Relaxed structures from a DFT study of a free-standing (111) film of 5 cation layers cut from polar orthorhombic (Pca21) HfO2; polar axis c, with 4 H2O taken up on each face and 1 × (H⁺ taken off on the positive face and H⁺ added on the negative face) per 45 Å² cell

They can include metastable forms, forms that only their symmetry keeps from distorting, and reference structures, such as a clean host or a free molecule. Many lattices were held, and may come from another functional. Learned potentials proposed many of the starting structures, and made any amorphous part.

A film (16 H, 20 Hf and 48 O atoms), relaxed in r2SCAN+rVV10:
84
Lattice="7.1084 0 0 3.5377 6.319 0 0 0 33" pbc="T T F"
H 2.908 5.093 6.989
H 4.859 1.724 7.125
O 3.373 4.37 7.425
H 7.808 3.171 7.538
H 2.304 3.322 7.495
H 5.8 4.866 7.523
O 5.673 1.802 7.636
O 1.521 2.687 7.749
H 5.845 2.817 7.708
H 0.599 0.477 7.887
O 6.332 4.223 8.002
O 0.972 0.152 8.716
O 8.661 5.704 8.926
O 3.646 2.559 9.263
Hf 3.403 4.706 9.513
Hf 5.216 1.272 9.807
Hf 1.834 1.751 9.796
O 6.901 2.48 9.923
Hf 7.132 4.584 9.903
O 3.305 0.283 10.434
O 8.988 3.735 10.597
O 5.092 4.539 10.667
O 9.976 6.317 10.974
O 1.589 1.446 11.825
O 4.628 2.003 11.763
O 7.184 4.62 12.114
Hf 3.434 0.463 12.567
Hf 5.313 3.704 12.613
Hf 7.103 0.25 12.838
Hf 8.753 3.355 12.771
O 3.341 4.453 12.892
O 6.898 2.295 13.36
O 5.398 5.747 13.515
O 5.123 0.153 13.653
O 2.818 2.004 13.921
O 5.113 3.42 14.732
O 8.14 4.038 14.691
O 7.184 0.296 15.086
Hf 6.96 2.458 15.475
Hf 8.866 5.697 15.614
Hf 5.179 5.336 15.672
O 3.332 0.139 15.825
Hf 3.548 2.256 15.787
O 3.327 4.288 16.313
O 5.397 1.428 16.462
O 1.549 2.165 16.568
O 6.368 4.008 16.841
O 4.561 6.018 17.628
O 8.669 5.431 17.708
O 3.614 2.307 18.013
Hf 1.751 1.376 18.494
Hf 3.404 4.462 18.453
Hf 5.174 1.037 18.646
O 6.874 2.129 18.736
Hf 7.076 4.24 18.709
O 6.839 6.285 19.19
O 8.92 3.409 19.38
O 5.117 4.128 19.52
O 9.884 6.022 19.831
O 1.547 1.09 20.594
O 4.495 1.722 20.586
O 7.228 4.373 20.995
Hf 3.327 0.12 21.293
Hf 8.673 2.967 21.518
Hf 5.291 3.41 21.519
O 3.211 4.145 21.681
Hf 10.611 6.279 21.692
O 6.801 2.038 22.052
O 5.3 5.43 22.17
O 8.575 6.252 22.632
O 2.666 1.555 22.772
H 5.056 0.735 23.175
H 3.353 2.046 23.271
H 8.411 4.785 23.528
O 4.775 3 23.581
O 8.452 3.804 23.598
H 1.294 0.201 23.948
H 4.2 3.719 23.878
O 0.333 0.095 24.043
H 7.771 3.441 24.21
H 7.136 0.929 24.477
H 5.834 2.715 24.517
O 6.675 2.466 25.088
H 6.451 2.605 26.011

A film (16 H, 20 Hf and 48 O atoms), relaxed in r2SCAN+rVV10:
84
Lattice="7.1084 0 0 3.5377 6.319 0 0 0 32.9" pbc="T T F"
H 4.883 1.703 7
H 9.759 5.11 7.009
O 3.239 4.379 7.25
H 2.549 3.567 7.322
H 7.807 2.911 7.397
O 5.684 1.823 7.522
H 5.773 4.965 7.467
H 5.808 2.849 7.603
O 1.563 2.629 7.716
H 0.532 0.507 7.813
O 6.223 4.259 7.94
O 0.915 0.123 8.612
O 8.672 5.697 8.801
O 3.685 2.6 9.162
Hf 3.411 4.704 9.466
Hf 1.843 1.765 9.64
Hf 5.221 1.273 9.702
O 6.887 2.486 9.834
Hf 7.137 4.579 9.786
O 3.31 0.29 10.291
O 8.992 3.726 10.5
O 5.088 4.574 10.597
O 9.94 6.296 10.883
O 1.579 1.428 11.703
O 4.621 2.006 11.652
O 7.19 4.62 11.997
Hf 3.429 0.458 12.442
Hf 5.319 3.698 12.517
Hf 7.109 0.242 12.736
Hf 8.752 3.338 12.659
O 3.339 4.446 12.793
O 6.898 2.289 13.251
O 5.405 5.737 13.414
O 5.115 0.156 13.546
O 2.814 1.991 13.808
O 5.112 3.41 14.626
O 8.135 4.031 14.579
O 7.183 0.289 14.973
Hf 6.959 2.451 15.369
Hf 8.862 5.69 15.499
Hf 5.179 5.328 15.565
O 3.331 0.132 15.723
Hf 3.547 2.247 15.675
O 3.325 4.28 16.2
O 5.397 1.42 16.353
O 1.549 2.158 16.457
O 6.367 4 16.732
O 4.559 6.011 17.518
O 8.669 5.422 17.596
O 3.615 2.299 17.9
Hf 3.404 4.453 18.34
Hf 1.752 1.368 18.383
Hf 5.175 1.029 18.533
O 6.875 2.121 18.624
Hf 7.078 4.232 18.599
O 6.84 6.277 19.079
O 8.921 3.4 19.27
O 5.118 4.121 19.408
O 9.884 6.013 19.719
O 1.548 1.082 20.483
O 4.495 1.714 20.474
O 7.23 4.365 20.882
Hf 3.329 0.112 21.182
Hf 8.675 2.958 21.407
Hf 5.292 3.401 21.406
O 3.212 4.137 21.569
Hf 10.613 6.271 21.579
O 6.802 2.03 21.938
O 5.301 5.421 22.057
O 8.576 6.244 22.521
O 2.666 1.546 22.662
H 5.058 0.728 23.063
H 3.354 2.036 23.16
H 8.413 4.777 23.417
O 4.776 2.991 23.468
O 8.453 3.796 23.487
H 1.298 0.197 23.832
H 4.202 3.709 23.765
O 0.337 0.09 23.925
H 7.772 3.434 24.1
H 7.138 0.922 24.361
H 5.836 2.707 24.405
O 6.676 2.458 24.977
H 6.452 2.596 25.9

A film (16 H, 20 Hf and 48 O atoms), relaxed in r2SCAN+rVV10:
84
Lattice="7.1084 0 0 3.5377 6.319 0 0 0 33" pbc="T T F"
H 2.911 5.088 7.012
H 4.863 1.717 7.146
O 3.375 4.365 7.448
H 2.306 3.318 7.518
H 5.798 4.861 7.546
H 7.81 3.167 7.561
O 5.676 1.797 7.659
H 5.848 2.812 7.731
O 1.523 2.684 7.773
H 0.599 0.474 7.911
O 6.333 4.219 8.024
O 0.973 0.148 8.739
O 8.663 5.699 8.948
O 3.649 2.554 9.286
Hf 3.406 4.701 9.536
Hf 5.219 1.267 9.829
Hf 1.837 1.747 9.819
O 6.903 2.476 9.947
Hf 7.135 4.579 9.925
O 3.308 0.278 10.456
O 8.99 3.73 10.62
O 5.094 4.535 10.69
O 9.976 6.311 10.997
O 1.592 1.44 11.847
O 4.63 1.999 11.785
O 7.187 4.615 12.136
Hf 3.437 0.458 12.589
Hf 5.316 3.698 12.635
Hf 8.755 3.35 12.794
Hf 7.106 0.244 12.861
O 3.344 4.448 12.916
O 6.902 2.289 13.382
O 5.402 5.741 13.538
O 5.126 0.148 13.676
O 2.82 1.998 13.943
O 8.141 4.033 14.713
O 5.117 3.413 14.754
O 7.188 0.291 15.108
Hf 6.963 2.452 15.498
Hf 8.87 5.692 15.636
Hf 5.184 5.329 15.691
O 3.336 0.132 15.847
Hf 3.553 2.249 15.807
O 3.33 4.282 16.33
O 5.4 1.421 16.485
O 1.553 2.161 16.589
O 6.371 4.002 16.864
O 4.566 6.011 17.648
O 8.674 5.424 17.73
O 3.618 2.3 18.03
Hf 1.756 1.368 18.513
Hf 3.41 4.454 18.467
Hf 5.176 1.031 18.674
Hf 7.077 4.232 18.732
O 6.88 2.118 18.755
O 6.843 6.275 19.208
O 8.926 3.405 19.408
O 5.118 4.12 19.541
O 9.889 6.002 19.855
O 1.565 1.084 20.61
O 4.475 1.724 20.603
O 7.23 4.382 21.019
Hf 3.317 0.118 21.315
Hf 8.668 2.967 21.527
Hf 5.284 3.407 21.55
Hf 10.614 6.277 21.71
O 3.227 4.117 21.768
O 6.817 2.026 21.976
O 5.294 5.427 22.202
O 8.568 6.25 22.626
O 2.633 1.57 22.831
H 5.062 0.727 23.185
H 3.367 1.994 23.315
H 8.259 4.816 23.407
O 4.911 2.801 23.595
O 8.236 3.843 23.606
O 0.225 0.341 24.05
H 1.147 0.655 24.005
H 5.765 2.523 23.95
H 9.009 3.753 24.206
H 4.114 3.63 24.514
H 3.77 5.79 24.52
O 3.436 4.192 25.066
H 3.571 3.961 25.988
